Relaxed structures: HfN on ZnSe(110)

The contact is strained to fit the semiconductor's face, in one or more orientations, and the learned potential PET-MAD chose the terminations. DFT then relaxed each cell, with the semiconductor's middle held.

A periodic cell with two interfaces (Hf25N24Se29Zn24), relaxed in r2SCAN:
102
Lattice="0 5.6671 0 -8.0145 0 0 1.8325 -2.496 42.2607" pbc="T T T"
Zn -6.011 2.834 0
Zn -2.004 2.834 0
Se -4.007 4.25 0
Se 0 4.25 0
Zn -4.007 0 2.004
Zn 0 0 2.004
Se -6.011 1.417 2.004
Se -2.004 1.417 2.004
Zn -6.011 2.834 4.007
Zn -2.004 2.834 4.007
Se -4.007 4.25 4.007
Se 0 4.25 4.007
Zn -4.007 0 6.011
Zn 0 0 6.011
Se -6.011 1.417 6.011
Se -2.004 1.417 6.011
Zn -6.038 2.928 7.965
Se -3.987 4.235 8.036
Se -0.064 4.227 7.961
Zn -2.02 2.726 8.108
Zn -0.084 0.074 9.842
Zn -3.987 0.141 9.918
Se -6.063 1.433 9.864
Se -1.987 1.479 10.172
Se 0.345 3.921 11.914
Se -4.344 0.006 12.402
Hf -6.056 1.95 12.595
N 0.604 1.06 13.986
N -5.087 2.934 14.109
Hf -0.858 2.873 14.092
Hf -6.184 4.815 14.088
N -2.045 4.506 14.24
Hf -3.549 3.781 15.405
Hf -0.934 0.032 15.459
N 0.439 3.783 15.53
N -2.166 1.913 15.562
N -4.951 -0.048 15.669
Hf -6.181 1.88 15.674
Hf -3.54 0.938 17.045
N -2.235 -0.942 17.124
N -4.835 2.854 17.136
Hf -6.286 -0.992 17.192
N 0.415 0.911 17.151
Hf -0.839 2.869 17.191
N -4.862 0 18.732
Hf -0.874 0.008 18.703
Hf -6.224 1.869 18.725
N -2.234 1.878 18.724
Hf -3.579 3.764 18.681
N 0.445 3.776 18.811
Hf -6.235 -0.95 20.288
N -2.232 -0.942 20.278
N 0.437 0.936 20.312
Hf -3.553 0.957 20.339
N -4.869 2.837 20.301
Hf -0.893 2.832 20.308
N -4.901 -0.018 21.853
Hf -0.891 -0.01 21.938
Hf -6.221 1.88 21.924
N -2.214 1.905 21.882
Hf -3.54 3.802 21.918
N 0.443 3.772 21.86
Hf -6.232 -0.956 23.484
N 0.474 0.931 23.53
Hf -3.552 0.984 23.49
N -4.905 2.845 23.542
Hf -0.888 2.794 23.507
N -2.231 -0.953 23.557
N 0.449 3.772 24.846
N -4.902 0.029 24.866
Hf -0.764 -0.15 25.027
N -2.208 1.875 25.019
Hf -3.693 3.951 25.027
Hf -6.214 1.848 25.08
Hf -2.205 1.942 27.02
Se -4.732 2.59 27.144
Se -2.226 -0.93 27.158
Se 0.31 1.164 27.157
Se -2.18 1.784 30.058
Se -6.18 1.912 30.183
Zn -0.118 0.668 30.619
Zn -4.231 0.694 30.69
Zn -2.171 3.184 32.129
Se -0.17 -1.089 32.247
Zn -6.181 3.143 32.245
Se -4.175 -1.09 32.27
Se -2.171 1.785 34.186
Zn -0.186 0.341 34.271
Zn -4.16 0.35 34.283
Se -6.182 1.746 34.259
Se -4.178 -1.079 36.25
Se -0.171 -1.079 36.25
Zn -6.182 3.171 36.25
Zn -2.175 3.171 36.25
Zn -4.178 0.338 38.253
Zn -0.171 0.338 38.253
Se -6.182 1.754 38.253
Se -2.175 1.754 38.253
Se -4.178 -1.079 40.257
Se -0.171 -1.079 40.257
Zn -6.182 3.171 40.257
Zn -2.175 3.171 40.257

A periodic cell with two interfaces (Hf54N54Se52Zn48), relaxed in r2SCAN:
208
Lattice="8.0145 5.6671 0 -8.0145 5.6671 0 -6.6957 -0.9399 40.4052" pbc="T T T"
Zn -2.004 2.834 0
Zn 2.004 2.834 0
Se -4.007 4.25 0
Se 0 4.25 0
Se 4.007 4.25 0
Zn -2.004 8.501 0
Zn 2.004 8.501 0
Se 0 9.917 0
Se -2.004 1.417 2.004
Zn -8.015 5.667 2.004
Zn -4.007 5.667 2.004
Zn 0 5.667 2.004
Zn 4.007 5.667 2.004
Se -6.011 7.084 2.004
Se -2.004 7.084 2.004
Se 2.004 7.084 2.004
Zn -2.004 2.834 4.007
Zn 2.004 2.834 4.007
Se -4.007 4.25 4.007
Se 0 4.25 4.007
Se 4.007 4.25 4.007
Zn -2.004 8.501 4.007
Zn 2.004 8.501 4.007
Se 0 9.918 4.007
Se -2.004 1.417 6.011
Zn -8.015 5.667 6.011
Zn -4.007 5.667 6.011
Zn 0 5.667 6.011
Zn 4.007 5.667 6.011
Se -6.011 7.084 6.011
Se -2.004 7.084 6.011
Se 2.004 7.084 6.011
Zn 2.019 2.854 7.986
Se -0.006 4.239 8.009
Se -3.999 4.251 8.004
Se 4.021 4.263 8.011
Zn 2.002 8.538 7.963
Se -0.027 9.911 7.999
Zn -2.009 2.773 8.085
Zn -2.022 8.431 8.089
Zn -8.177 5.767 9.914
Zn -0.144 5.793 9.879
Zn 4.153 5.796 9.938
Se 2.019 7.068 9.944
Zn -3.912 5.73 9.955
Se -6.034 7.043 9.984
Se -1.99 1.587 10.202
Se -2.033 7.184 10.174
Zn -6.003 3.329 11.348
Zn 2.068 3.328 11.333
Se 4.224 4.142 11.818
Se -8.106 4.231 11.864
Se -3.873 4.191 11.973
Se 0.208 4.582 12.066
Hf 3.85 4.084 14.399
Hf -7.739 4.708 14.425
Hf -3.31 5.319 14.449
N -0.165 1.251 14.505
Hf -5.047 2.834 14.53
Hf -0.617 3.457 14.473
Hf 1.161 5.937 14.462
N 3.385 6.296 14.513
N -3.731 7.524 14.523
N 0.735 8.142 14.536
Hf -2.39 0.925 14.584
N -2.795 3.104 14.603
N 1.665 3.732 14.618
N -5.559 5.039 14.61
N -1.118 5.683 14.578
Hf -5.955 7.219 14.616
Hf -1.509 7.866 14.555
N -1.954 10.065 14.611
N -2.401 0.929 16.706
N -5.065 2.808 16.696
N -0.607 3.445 16.694
N -7.742 4.706 16.722
N -3.293 5.34 16.692
N 1.16 5.967 16.673
N -5.957 7.224 16.727
N -1.503 7.853 16.692
N -4.17 9.743 16.716
Hf -2.831 3.142 16.824
Hf 1.629 3.771 16.823
Hf -5.522 5.011 16.831
Hf -1.071 5.646 16.806
Hf 3.378 6.271 16.804
Hf -8.188 6.909 16.813
Hf -3.727 7.541 16.813
Hf 0.73 8.166 16.801
Hf -1.952 10.056 16.829
Hf -2.394 0.926 18.995
Hf -5.07 2.823 19.009
Hf -0.613 3.448 19.019
Hf -7.74 4.703 19.035
Hf -3.289 5.331 19.018
Hf 1.165 5.96 18.995
Hf -5.958 7.221 19.003
Hf -1.508 7.857 18.999
Hf -4.173 9.741 19.035
N -4.62 0.612 19.131
N -7.298 2.501 19.121
N -2.844 3.131 19.116
N 1.612 3.76 19.115
N -9.964 4.391 19.124
N -5.514 5.021 19.134
N -1.06 5.649 19.129
N -8.181 6.907 19.139
N -3.733 7.537 19.135
N -2.398 0.931 21.265
N -5.068 2.814 21.272
N -0.615 3.443 21.276
N -7.736 4.702 21.288
N -3.283 5.335 21.279
N 1.167 5.968 21.265
N -5.963 7.227 21.273
N -1.504 7.853 21.266
N -4.178 9.74 21.281
Hf -4.622 0.609 21.397
Hf -7.293 2.504 21.39
Hf -2.84 3.135 21.366
Hf 1.607 3.765 21.366
Hf -9.968 4.387 21.376
Hf -5.512 5.013 21.391
Hf -1.057 5.646 21.396
Hf -8.185 6.909 21.412
Hf -3.729 7.541 21.405
Hf -2.388 0.922 23.59
Hf -5.051 2.826 23.582
Hf -0.618 3.446 23.573
Hf -7.752 4.703 23.59
Hf -3.298 5.324 23.592
Hf 1.168 5.958 23.585
Hf -5.943 7.218 23.606
Hf -1.496 7.863 23.583
Hf -4.188 9.736 23.569
N -4.619 0.614 23.675
N -7.285 2.498 23.708
N -2.835 3.125 23.685
N 1.607 3.755 23.681
N -9.972 4.392 23.711
N -5.517 5.021 23.726
N -1.061 5.651 23.692
N -8.179 6.91 23.711
N -3.728 7.532 23.708
Hf -4.617 0.601 25.786
N -5.011 2.788 25.787
N -0.617 3.454 25.791
N -7.793 4.736 25.818
Hf -1.053 5.644 25.818
Hf -8.185 6.918 25.845
N -1.455 7.825 25.806
N -4.221 9.762 25.793
N -2.396 0.909 25.881
Hf -7.295 2.513 25.923
Hf -5.516 4.992 25.943
N -3.293 5.349 25.881
N 1.169 5.972 25.893
N -5.944 7.194 25.874
Hf -3.709 7.555 25.867
Hf -2.83 3.139 26
Hf 1.611 3.763 25.978
Hf -9.989 4.374 25.958
Se -6.477 3.642 28.335
Se -2.54 8.919 28.433
Se -6.772 8.955 28.539
Se -2.46 3.2 28.583
Zn -4.617 2.389 29.071
Zn -4.67 8.053 29.055
Se -8.72 6.244 30.233
Se -0.665 6.311 30.202
Se -4.709 0.435 30.417
Zn -10.599 4.79 30.449
Zn 1.164 4.825 30.488
Zn -6.832 4.852 30.525
Zn -2.535 4.853 30.467
Se -4.668 6.127 30.462
Zn -8.701 1.832 32.319
Zn -8.713 7.491 32.317
Zn -4.674 1.911 32.417
Se -10.69 3.311 32.401
Se -6.698 3.298 32.396
Se -2.672 3.321 32.395
Zn -4.69 7.598 32.442
Se -6.718 8.971 32.406
Se -4.692 0.477 34.394
Zn -10.703 4.727 34.394
Zn -6.696 4.727 34.394
Zn -2.688 4.727 34.394
Zn 1.319 4.727 34.394
Se -8.699 6.144 34.394
Se -4.692 6.144 34.394
Se -0.685 6.144 34.394
Zn -8.699 1.894 36.398
Zn -4.692 1.894 36.398
Se -10.703 3.31 36.398
Se -6.696 3.31 36.398
Se -2.688 3.31 36.398
Zn -8.699 7.561 36.398
Zn -4.692 7.561 36.398
Se -6.696 8.978 36.398
Se -4.692 0.477 38.402
Zn -10.703 4.727 38.402
Zn -6.696 4.727 38.402
Zn -2.688 4.727 38.402
Zn 1.319 4.727 38.402
Se -8.699 6.144 38.402
Se -4.692 6.144 38.402
Se -0.685 6.144 38.402
